Relaxed structures from a DFT study of these cases:
- the reaction C4H10O3P* + H* → C4H10 + HO3P* at a full inhibitor layer of butylphosphonic acid (bound by BuPO3H2 + OH* → PC4H10O3* + H2O; 3.4 per nm²) on amorphous SiO2 with 4.1 OH per nm²
- the reaction C4H10O3P* + H* → BuPO3H2 at a full inhibitor layer of butylphosphonic acid (bound by BuPO3H2 + OH* → PC4H10O3* + H2O; 3.4 per nm²) on amorphous SiO2 with 4.1 OH per nm²

They can include metastable forms and reference structures, such as a clean host or a free molecule. Learned potentials proposed many of the starting structures, and made any amorphous part.

A slab (C20H57O70P5Si29), relaxed in r2SCAN+rVV10 with the first 34 atoms held:
181
Lattice="12.0481 0 0 -0.1842 12.0409 0 0 0 32.5" pbc="T T F"
H 6.495 8.504 6
H 1.397 2.37 6.221
H 5.891 4.253 6.189
H 11.44 11.547 6.236
O 0.269 11.591 6.618
O 0.771 2.226 6.933
O 8.161 3.645 7.092
H 10.633 4.226 7.212
Si 6.606 3.958 7.436
Si 6.571 8.685 7.449
Si 0.771 0.764 7.654
O 7.192 10.182 7.744
H 2.94 4.14 7.884
Si 9.444 3.98 8.027
O 5.941 2.668 8.148
O 7.549 7.546 8.092
O 5.076 8.57 8.086
O 2.237 0.405 8.21
O 6.488 5.182 8.481
O 9.145 0.083 8.704
O 11.695 0.874 8.784
O 9.067 5.368 8.81
O 3.884 10.753 8.875
O 9.703 2.679 8.951
Si 7.654 6.183 8.968
Si 7.948 10.878 9.001
Si 3.326 0.06 9.347
Si 10.2 1.178 9.301
Si 4.285 9.267 9.312
O 8.806 9.659 9.647
O 2.968 8.441 9.835
O 6.863 11.426 10.101
O 5.329 9.28 10.562
O 2.308 11.819 10.685
Si 3.002 4.299 9.333
O 2.995 5.894 9.482
O 4.469 1.166 9.661
Si 5.36 2.518 9.667
O 4.372 3.748 9.987
O 1.79 3.609 10.161
O 7.323 6.465 10.516
Si 2.848 7.031 10.588
O 6.515 2.634 10.812
O 10.326 1.094 10.901
Si 9.221 9.48 11.204
O 1.407 6.819 11.31
O 10.706 10.033 11.421
O 11.718 3.268 11.556
O 4.146 7.033 11.582
Si 1.283 3.321 11.676
O 9.061 7.964 11.729
Si 7.12 11.471 11.716
O 9.022 3.168 11.783
Si 10.436 2.355 11.926
Si 7.713 7.085 11.946
Si 5.005 8.394 11.924
Si 7.585 2.439 12.019
Si 2.016 0.312 12.128
O 7.919 0.863 12.066
O 8.208 10.361 12.091
O 1.986 1.947 12.218
O 0.321 11.87 12.323
O 6.474 8.001 12.478
O 1.659 4.595 12.653
Si 11.441 10.63 12.727
Si 1.114 6.132 12.755
O 5.908 11.251 12.78
O 4.008 9.239 12.88
O 8.039 5.906 12.992
O 0.318 9.392 13.208
O 2.752 11.613 13.247
O 11.631 6.157 13.328
O 10.728 1.79 13.39
O 7.067 2.782 13.521
H 4.497 5.707 13.641
O 1.865 7.168 13.776
O 10.384 11.215 13.814
Si 3.361 10.274 13.944
O 5.08 6.32 14.106
Si 1.098 8.521 14.319
Si 5.933 11.312 14.421
Si 10.291 0.656 14.452
Si 8.475 5.611 14.515
O 9.165 4.179 14.694
O 8.766 1.016 14.814
O 6.228 0.774 14.948
Si 7.404 1.892 14.864
Si 11.23 6.558 14.871
O 2.258 9.502 14.867
O 9.611 6.735 14.978
O 7.126 10.358 14.987
O 4.53 10.725 14.954
O -0.076 7.954 15.296
P 5.57 5.762 15.508
O 7.148 5.837 15.452
H 9.472 4.059 15.647
O 11.295 0.874 15.696
H 1.697 11.93 15.691
O 4.997 4.426 15.755
O 11.84 5.427 15.859
H 8.721 8.046 15.895
H 3.054 6.92 15.989
O 7.337 2.782 16.209
H 5.367 7.979 16.244
H 1.936 1.542 16.304
O 7.963 8.443 16.364
P 7.868 10.015 16.353
O 9.19 10.682 16.4
C 1.741 0.501 16.585
C 5.088 7.015 16.68
H 4.951 3.272 16.853
C 3.579 6.952 16.948
P 0.007 0.414 17.002
H 10.598 10.718 16.988
O 9.984 4.316 17.149
P 11.425 4.678 17.211
O 11.559 10.943 17.215
H 3.707 0.06 17.289
O 0.385 3.518 17.297
H 3.374 9.067 17.268
O 5.187 2.546 17.494
H 3.343 6.011 17.457
H 5.681 6.891 17.591
H 5.86 9.77 17.58
H 6.495 11.435 17.614
C 2.694 0.065 17.705
P 6.75 2.499 17.68
H 0.021 2.613 17.721
C 6.765 10.376 17.692
H 11.18 7.711 17.83
H 1.979 8.137 17.754
C 3.076 8.139 17.766
H 6.95 4.835 18.024
H 2.283 11.074 17.997
O 11.677 1.318 18.126
O 7.202 1.233 18.272
H 0.879 5.988 18.446
H 2.792 2.008 18.608
C 7.257 3.949 18.586
H 8.35 3.941 18.574
C 11.856 5.78 18.553
C 11.064 7.074 18.715
H 9.997 6.846 18.806
C 2.673 0.97 18.934
C 7.452 10.146 19.043
H 8.396 10.699 19.05
C 3.57 8.136 19.205
H 7.699 9.084 19.159
H 4.66 8.195 19.256
H 4.761 0.728 19.432
H 1.701 0.907 19.428
H 7.635 6.567 19.36
H 10.803 9.793 19.377
H 11.758 5.165 19.455
H 3.264 7.225 19.726
H 0.555 8.081 19.823
H 3.176 8.989 19.761
C 3.785 0.613 19.906
C 11.542 7.837 19.95
C 6.72 3.963 20.018
H 5.639 4.141 20.009
H 6.391 11.681 20.068
C 10.748 9.104 20.221
H 5.638 10.102 20.207
C 6.602 10.621 20.214
H 3.512 11.618 20.246
H 6.171 6.712 20.339
C 7.23 6.441 20.368
H 9.697 8.873 20.4
H 6.872 2.977 20.465
H 3.763 1.252 20.791
H 11.485 7.17 20.817
H 8.486 4.783 20.92
C 7.416 5.018 20.876
H 7.738 7.161 21.013
H 11.127 9.628 21.101
C 7.296 10.413 21.553
H 8.253 10.939 21.58
H 7.494 9.356 21.743
H 7.042 4.947 21.901
H 6.685 10.789 22.376

A slab (C16H46O67P4Si29), relaxed in r2SCAN+rVV10 with the first 34 atoms held:
162
Lattice="12.0481 0 0 -0.1842 12.0409 0 0 0 32.5" pbc="T T F"
H 6.495 8.504 6
H 1.397 2.37 6.221
H 5.891 4.253 6.189
H 11.44 11.547 6.236
O 0.269 11.591 6.618
O 0.771 2.226 6.933
O 8.161 3.645 7.092
H 10.633 4.226 7.212
Si 6.606 3.958 7.436
Si 6.571 8.685 7.449
Si 0.771 0.764 7.654
O 7.192 10.182 7.744
H 2.94 4.14 7.884
Si 9.444 3.98 8.027
O 5.941 2.668 8.148
O 7.549 7.546 8.092
O 5.076 8.57 8.086
O 2.237 0.405 8.21
O 6.488 5.182 8.481
O 9.145 0.083 8.704
O 11.695 0.874 8.784
O 9.067 5.368 8.81
O 3.884 10.753 8.875
O 9.703 2.679 8.951
Si 7.654 6.183 8.968
Si 7.948 10.878 9.001
Si 3.326 0.06 9.347
Si 10.2 1.178 9.301
Si 4.285 9.267 9.312
O 8.806 9.659 9.647
O 2.968 8.441 9.835
O 6.863 11.426 10.101
O 5.329 9.28 10.562
O 2.308 11.819 10.685
Si 3.014 4.301 9.329
O 3.065 5.897 9.444
O 4.475 1.159 9.662
Si 5.359 2.515 9.659
O 4.37 3.735 9.993
O 1.8 3.633 10.17
O 7.282 6.408 10.524
Si 2.885 7.018 10.56
O 6.53 2.662 10.777
O 10.32 1.071 10.898
O 1.433 6.787 11.233
Si 9.193 9.471 11.213
O 11.704 3.245 11.501
O 10.678 9.982 11.512
O 4.151 7.037 11.585
O 9.008 7.934 11.647
Si 1.26 3.309 11.665
Si 7.111 11.491 11.723
O 9.042 3.184 11.768
Si 10.437 2.335 11.915
Si 7.675 7.066 11.933
Si 4.993 8.399 11.929
O 7.92 0.89 12.015
Si 7.598 2.464 11.976
Si 1.992 0.283 12.132
O 8.173 10.351 12.099
O 1.942 1.922 12.213
O 0.321 11.782 12.321
O 6.444 7.973 12.503
O 1.578 4.584 12.659
Si 1.105 6.146 12.681
Si 11.412 10.596 12.813
O 5.913 11.334 12.821
O 4.032 9.248 12.913
O 8.008 5.939 13.06
O 11.586 6.319 13.097
O 2.721 11.585 13.258
O 10.724 1.802 13.387
O 0.206 9.332 13.388
O 7.068 2.85 13.464
O 1.884 7.134 13.72
O 10.411 11.261 13.89
H 4.999 5.185 14.036
Si 3.344 10.264 13.975
O 5.213 6.06 14.386
O 9.467 7.66 14.435
Si 1.1 8.413 14.375
Si 10.263 0.701 14.5
Si 8.602 6.217 14.537
Si 10.896 6.79 14.501
Si 5.899 11.432 14.464
O 8.689 1.006 14.659
Si 7.402 1.956 14.804
O 2.26 9.43 14.881
O 6.16 0.916 14.982
O 10.006 5.457 14.973
O 4.503 10.79 14.966
O 7.102 10.534 15.091
O -0.028 7.647 15.324
O 7.424 6.139 15.632
O 11.147 1.114 15.766
H 1.904 1.348 15.836
P 5.837 6.007 15.844
H 5.48 8.352 15.93
H 8.813 8.488 15.891
H 1.248 11.686 15.932
O 7.589 3.001 16.009
H 3.23 7.278 16.146
O 9.257 11.036 16.345
P 7.952 10.346 16.431
C 1.574 0.559 16.521
O 8.133 8.783 16.53
O 5.463 4.793 16.584
C 5.312 7.516 16.617
C 3.841 7.418 17.042
P 11.988 1.026 17.117
H 10.09 3.743 17.186
H 3.311 11.898 17.158
H 3.645 9.553 17.257
H 8.833 4.973 17.409
H 10.418 11.45 17.418
H 5.974 7.666 17.474
C 2.618 0.328 17.617
H 3.456 2.306 17.606
P 7.977 2.803 17.579
H 6.136 3.893 17.741
H 3.702 6.523 17.656
H 5.978 10.21 17.738
H 6.7 11.838 17.697
C 9.238 4.039 17.806
H 10.199 6.652 17.797
C 3.377 8.651 17.815
C 6.916 10.77 17.805
O 11.25 11.788 17.844
O 8.362 1.422 17.898
O 11.948 2.281 17.872
H 2.283 8.643 17.861
C 3.064 1.593 18.341
O 6.667 3.271 18.306
H 2.043 11.646 18.343
H 2.2 2.073 18.805
H 11.673 4.899 18.806
H 5.014 0.841 18.91
C 10.396 6.645 18.873
H 11.177 7.385 19.06
C 7.638 10.541 19.139
H 8.64 10.974 19.078
C 3.933 8.719 19.231
H 5.026 8.714 19.248
C 9.696 4.211 19.253
H 7.758 9.466 19.316
C 4.133 1.287 19.378
C 10.803 5.259 19.364
H 9.487 6.993 19.372
H 10.071 3.253 19.618
H 3.607 9.63 19.736
H 3.595 7.866 19.824
H 4.469 2.187 19.893
H 8.845 4.499 19.88
H 7.017 0.223 20.11
H 3.761 0.584 20.129
C 6.904 11.191 20.306
H 11.111 5.327 20.412
H 5.878 10.811 20.355
C 7.615 10.948 21.628
H 8.629 11.353 21.602
H 7.69 9.88 21.847
H 7.087 11.422 22.456

A slab (C16H47O70P5Si29), relaxed in r2SCAN+rVV10 with the first 34 atoms held:
167
Lattice="12.0481 0 0 -0.1842 12.0409 0 0 0 32.5" pbc="T T F"
H 6.495 8.504 6
H 1.397 2.37 6.221
H 5.891 4.253 6.189
H 11.44 11.547 6.236
O 0.269 11.591 6.618
O 0.771 2.226 6.933
O 8.161 3.645 7.092
H 10.633 4.226 7.212
Si 6.606 3.958 7.436
Si 6.571 8.685 7.449
Si 0.771 0.764 7.654
O 7.192 10.182 7.744
H 2.94 4.14 7.884
Si 9.444 3.98 8.027
O 5.941 2.668 8.148
O 7.549 7.546 8.092
O 5.076 8.57 8.086
O 2.237 0.405 8.21
O 6.488 5.182 8.481
O 9.145 0.083 8.704
O 11.695 0.874 8.784
O 9.067 5.368 8.81
O 3.884 10.753 8.875
O 9.703 2.679 8.951
Si 7.654 6.183 8.968
Si 7.948 10.878 9.001
Si 3.326 0.06 9.347
Si 10.2 1.178 9.301
Si 4.285 9.267 9.312
O 8.806 9.659 9.647
O 2.968 8.441 9.835
O 6.863 11.426 10.101
O 5.329 9.28 10.562
O 2.308 11.819 10.685
Si 3.024 4.283 9.332
O 3.002 5.875 9.526
O 4.464 1.163 9.655
Si 5.366 2.505 9.652
O 4.392 3.741 9.996
O 1.808 3.549 10.111
O 7.331 6.44 10.524
Si 2.824 7.04 10.592
O 6.595 2.598 10.689
O 10.37 1.115 10.903
Si 9.121 9.477 11.245
O 1.347 6.866 11.263
O 11.746 3.309 11.532
Si 1.312 3.31 11.637
O 10.582 10.058 11.562
O 9.062 3.2 11.747
O 4.073 7.071 11.651
Si 7.078 11.541 11.714
O 9.002 7.953 11.771
Si 10.467 2.394 11.903
Si 7.61 2.461 11.942
Si 4.993 8.418 11.937
O 8 0.888 12.029
Si 7.683 7.024 11.985
Si 1.966 0.299 12.114
O 8.06 10.33 12.108
O 1.968 1.93 12.202
O 0.258 11.874 12.284
O 1.733 4.625 12.537
O 6.413 7.906 12.495
Si 1.104 6.112 12.678
O 5.797 11.483 12.706
Si 11.358 10.701 12.813
O 4.065 9.298 12.924
O 7.994 5.831 13.026
O 6.96 2.907 13.321
O 11.622 6.013 13.277
O 2.625 11.568 13.261
O 10.773 1.905 13.41
O 0.212 9.467 13.368
H 4.439 6.217 13.63
O 1.801 7.158 13.728
O 10.379 11.374 13.937
Si 3.36 10.309 13.973
Si 1.06 8.494 14.329
O 4.812 6.596 14.44
Si 5.838 11.694 14.353
Si 10.217 0.841 14.478
Si 8.294 5.324 14.541
O 6.219 1.151 14.772
O 8.712 1.203 14.817
Si 7.49 2.347 14.831
O 8.596 3.799 14.835
Si 11.189 6.401 14.796
O 1.058 3.28 14.947
O 2.285 9.424 14.871
O 7.084 10.752 14.86
O 4.491 10.964 14.918
O 9.598 6.284 15.02
O 8.005 8.532 14.991
O 5.069 4.143 15.059
O 11.912 7.794 15.257
H 8.698 7.942 15.324
P 5.443 5.526 15.424
O 6.997 5.827 15.455
O 11.111 1.069 15.876
O 11.835 5.306 15.88
P 7.756 9.815 15.88
H 0.867 11.294 15.867
P 0.528 3.986 16.096
H 4.726 2.976 16.228
H 2.829 6.277 16.265
O 7.135 2.692 16.442
H 11.626 10.195 16.373
O 9.058 10.305 16.418
H 5.676 9.085 16.739
C 0.273 10.965 16.725
O 4.704 2.395 17.032
C 4.83 6.051 17.014
H 3.021 11.199 16.977
H 3.141 4.725 17.062
C 3.319 5.805 17.125
H 5.053 7.113 17.135
P 11.473 0.295 17.187
C 6.609 9.442 17.188
H 9.475 11.207 17.381
P 6.168 1.951 17.455
O 0.595 3.649 17.521
O 6.333 0.492 17.611
H 1.43 9.402 17.624
H 7.338 7.468 17.707
H 6.385 10.408 17.657
H 5.381 5.508 17.785
C 1.2 10.45 17.84
H 0.403 2.17 17.893
C 2.504 11.236 17.939
O 10.041 11.893 17.953
H 2.478 0.249 18.129
O 0.202 1.221 18.137
C 7.198 8.443 18.189
H 1.631 6.237 18.377
C 2.72 6.346 18.422
H 2.919 7.422 18.487
H 8.194 8.782 18.491
H 6.43 3.892 18.818
H 0.676 10.454 18.802
H 3.651 9.642 18.854
C 6.489 2.814 19
C 3.427 10.699 19.022
H 4.372 11.244 19.018
H 5.318 8.006 19.152
H 7.523 2.593 19.284
C 6.34 8.277 19.438
H 3.054 4.565 19.605
C 3.244 5.64 19.665
H 4.492 2.553 19.764
H 4.32 5.782 19.788
H 6.964 6.249 19.894
H 6.261 9.243 19.946
H 2.975 10.786 20.014
C 5.521 2.4 20.106
H 5.626 1.326 20.292
C 6.902 7.226 20.384
H 2.762 6.017 20.568
H 7.911 7.489 20.71
H 5.676 4.245 21.198
H 6.282 7.112 21.275
C 5.742 3.171 21.402
H 6.762 2.991 21.76
H 3.717 2.999 22.15
C 4.737 2.792 22.481
H 4.798 1.727 22.715
H 4.908 3.348 23.405
